Relaxed surfaces of Zr4AlN2 (P63/mmc)

Miller indices refer to the conventional cell with roughly a = 3.3 Å, c = 24.6 Å. A slab's termination, or an adsorbate's site, needn't be the most stable one. Unless it was free, the lattice is the bulk crystal's, which may come from another functional.

A (10-11) slab (8 Al, 16 N and 32 Zr atoms, net moment 2.2 μB), relaxed in r2SCAN with the first 30 atoms held:
56
Lattice="3.258 0 0 1.629 25.1464 0 0 0 29.4855" pbc="T T F"
N 1.629 14.335 11.772
N 3.258 8.912 12.106
Zr 1.629 2.932 12.377
Zr 3.258 12.936 12.561
N 1.629 21.433 12.573
Zr 1.629 7.583 12.903
Zr 3.258 0.31 13.028
Al 3.258 17.778 13.107
Al 3.258 5.152 13.575
Zr 3.258 22.62 13.654
Zr 1.629 15.347 13.779
N 1.629 1.498 14.108
Zr 3.258 9.994 14.121
Zr 1.629 19.998 14.304
N 3.258 14.018 14.576
N 1.629 8.595 14.91
Zr 3.258 2.616 15.181
Zr 1.629 12.619 15.364
N 3.258 21.116 15.377
Zr 3.258 7.267 15.706
Zr 3.258 25.14 15.831
Al 1.629 17.462 15.911
Al 1.629 4.836 16.378
Zr 1.629 22.304 16.458
Zr 3.258 15.031 16.583
N 3.258 1.181 16.912
Zr 1.629 9.678 16.925
Zr 3.258 19.682 17.108
N 1.629 13.702 17.379
N 3.258 8.279 17.713
Al 3.258 18.269 7.999
Zr 1.629 15.855 8.341
Zr 1.629 20.574 8.836
N 3.258 14.472 8.95
N 3.258 21.755 9.727
Zr 1.629 13.235 9.866
Zr 1.629 0.666 10.406
Al 1.629 18.066 10.391
Zr 1.629 22.879 10.814
Zr 3.258 15.695 10.993
N 3.258 1.9 11.257
Zr 1.629 10.317 11.489
Zr 3.258 20.265 11.528
Zr 1.629 2.349 17.957
Zr 3.258 12.297 17.996
N 1.629 20.714 18.229
Zr 1.629 6.919 18.493
Zr 1.629 24.882 18.672
Al 3.258 4.548 19.094
Zr 3.258 21.947 19.08
Zr 3.258 9.379 19.619
N 1.629 0.858 19.759
N 1.629 8.142 20.535
Zr 3.258 2.04 20.65
Zr 3.258 6.759 21.145
Al 1.629 4.345 21.487

A (10-10) slab (8 Al, 16 N and 32 Zr atoms, net moment 4.4 μB), relaxed in r2SCAN with the first 24 atoms held:
56
Lattice="3.258 0 0 0 24.9877 0 0 0 28.1668" pbc="T T F"
Zr 1.629 1.374 12.202
Al 1.629 6.247 12.202
Zr 1.629 11.12 12.202
N 1.629 15.169 12.202
N 1.629 22.312 12.202
N 0 2.676 13.143
N 0 9.818 13.143
Zr 0 13.868 13.143
Al 0 18.741 13.143
Zr 0 23.614 13.143
Zr 1.629 3.907 14.083
Zr 1.629 8.587 14.083
Zr 1.629 16.4 14.083
Zr 1.629 21.081 14.083
Zr 0 1.374 15.024
Al 0 6.247 15.024
Zr 0 11.12 15.024
N 0 15.169 15.024
N 0 22.312 15.024
N 1.629 2.676 15.964
N 1.629 9.818 15.964
Zr 1.629 13.868 15.964
Al 1.629 18.741 15.964
Zr 1.629 23.614 15.964
Al 0 18.741 7.945
Zr 1.629 16.394 8.585
Zr 1.629 21.088 8.585
N 0 15.123 9.348
N 0 22.358 9.348
Zr 0 1.471 9.541
Zr 0 11.023 9.541
N 1.629 2.766 10.268
N 1.629 9.728 10.268
Zr 1.629 13.903 10.307
Zr 1.629 23.578 10.307
Al 1.629 18.741 10.385
Zr 0 3.902 11.291
Zr 0 8.591 11.291
Zr 0 16.435 11.288
Zr 0 21.047 11.288
Zr 0 3.941 16.879
Zr 0 8.553 16.879
Zr 0 16.396 16.876
Zr 0 21.085 16.876
Al 1.629 6.247 17.782
Zr 1.629 1.41 17.86
Zr 1.629 11.084 17.86
N 1.629 15.26 17.899
N 1.629 22.222 17.899
Zr 0 13.965 18.626
Zr 0 23.517 18.626
N 0 2.63 18.819
N 0 9.864 18.819
Zr 1.629 3.9 19.582
Zr 1.629 8.594 19.582
Al 0 6.247 20.222

A (20-21) slab (16 Al, 32 N and 64 Zr atoms, net moment 9.1 μB), relaxed in r2SCAN with the first 70 atoms held:
112
Lattice="3.258 0 0 1.629 50.0549 0 0 0 30.2587" pbc="T T F"
Al 1.629 43.394 11.725
Zr 1.629 10.731 11.765
Zr 3.258 28.53 11.828
N 1.629 14.774 11.994
Zr 1.629 48.259 12
Zr 3.258 33.203 12.092
N 3.258 2.247 12.228
N 1.629 21.906 12.396
Zr 3.258 41.004 12.533
N 3.258 9.379 12.631
Zr 1.629 25.949 12.625
Zr 3.258 45.677 12.796
Zr 3.258 13.422 12.859
Al 1.629 30.814 12.899
Al 3.258 18.287 13.134
Zr 1.629 3.423 13.237
Zr 1.629 35.679 13.174
Zr 3.258 23.152 13.409
N 1.629 39.722 13.402
Zr 1.629 8.096 13.501
N 3.258 27.195 13.637
N 1.629 46.853 13.805
Zr 1.629 15.897 13.941
Zr 3.258 0.842 14.033
N 3.258 34.326 14.04
Zr 1.629 20.57 14.205
Al 3.258 5.707 14.308
Zr 3.258 38.369 14.268
Al 3.258 43.235 14.542
Zr 3.258 10.572 14.582
Zr 1.629 28.371 14.645
N 3.258 14.615 14.811
Zr 3.258 48.1 14.817
Zr 1.629 33.044 14.909
N 1.629 2.088 15.045
N 3.258 21.746 15.213
Zr 1.629 40.845 15.35
N 1.629 9.219 15.448
Zr 3.258 25.789 15.442
Zr 1.629 45.518 15.613
Zr 1.629 13.263 15.676
Al 3.258 30.655 15.716
Al 1.629 18.128 15.951
Zr 3.258 35.52 15.991
Zr 3.258 3.264 16.054
Zr 1.629 22.993 16.226
N 3.258 39.563 16.219
Zr 3.258 7.937 16.318
N 1.629 27.036 16.454
N 3.258 46.694 16.622
Zr 3.258 15.738 16.758
Zr 1.629 0.683 16.85
N 1.629 34.167 16.856
Zr 3.258 20.411 17.022
Al 1.629 5.548 17.125
Zr 1.629 38.21 17.085
Zr 1.629 10.413 17.399
Al 1.629 43.076 17.359
Zr 3.258 28.212 17.462
N 1.629 14.456 17.628
Zr 1.629 47.941 17.634
Zr 3.258 32.885 17.726
N 3.258 1.929 17.862
N 1.629 21.587 18.03
Zr 3.258 40.686 18.167
N 3.258 9.06 18.265
Zr 1.629 25.63 18.258
Zr 3.258 45.359 18.43
Zr 3.258 13.103 18.493
Al 1.629 30.496 18.533
Al 3.258 18.509 7.981
Zr 1.629 16.121 8.478
Zr 1.629 20.847 8.711
N 3.258 14.772 9.156
Al 3.258 43.542 9.323
N 3.258 22.075 9.539
Zr 1.629 41.139 9.832
Zr 3.258 26.164 9.984
Zr 1.629 13.591 10.131
Zr 1.629 45.872 10.109
Al 1.629 18.429 10.394
Zr 3.258 35.737 10.506
N 3.258 39.826 10.522
Zr 1.629 23.253 10.561
N 1.629 27.437 10.763
N 3.258 47.088 10.951
Zr 3.258 16.094 11.138
N 1.629 34.399 11.151
Zr 1.629 1.037 11.39
Zr 3.258 20.682 11.417
Zr 1.629 38.556 11.424
Zr 1.629 3.153 18.842
Zr 1.629 35.334 18.835
Zr 3.258 22.798 18.868
Zr 1.629 7.74 19.12
N 1.629 39.491 19.108
N 3.258 26.801 19.308
N 1.629 46.452 19.495
Zr 3.258 0.581 19.697
N 3.258 34.063 19.737
Zr 3.258 38.153 19.753
Al 3.258 5.406 19.864
Zr 3.258 10.244 20.127
Zr 1.629 28.018 20.15
Zr 3.258 47.725 20.275
Zr 1.629 32.75 20.426
N 1.629 1.76 20.72
Al 3.258 30.348 20.936
N 1.629 9.063 21.103
Zr 3.258 2.988 21.547
Zr 3.258 7.714 21.781
Al 1.629 5.326 22.277
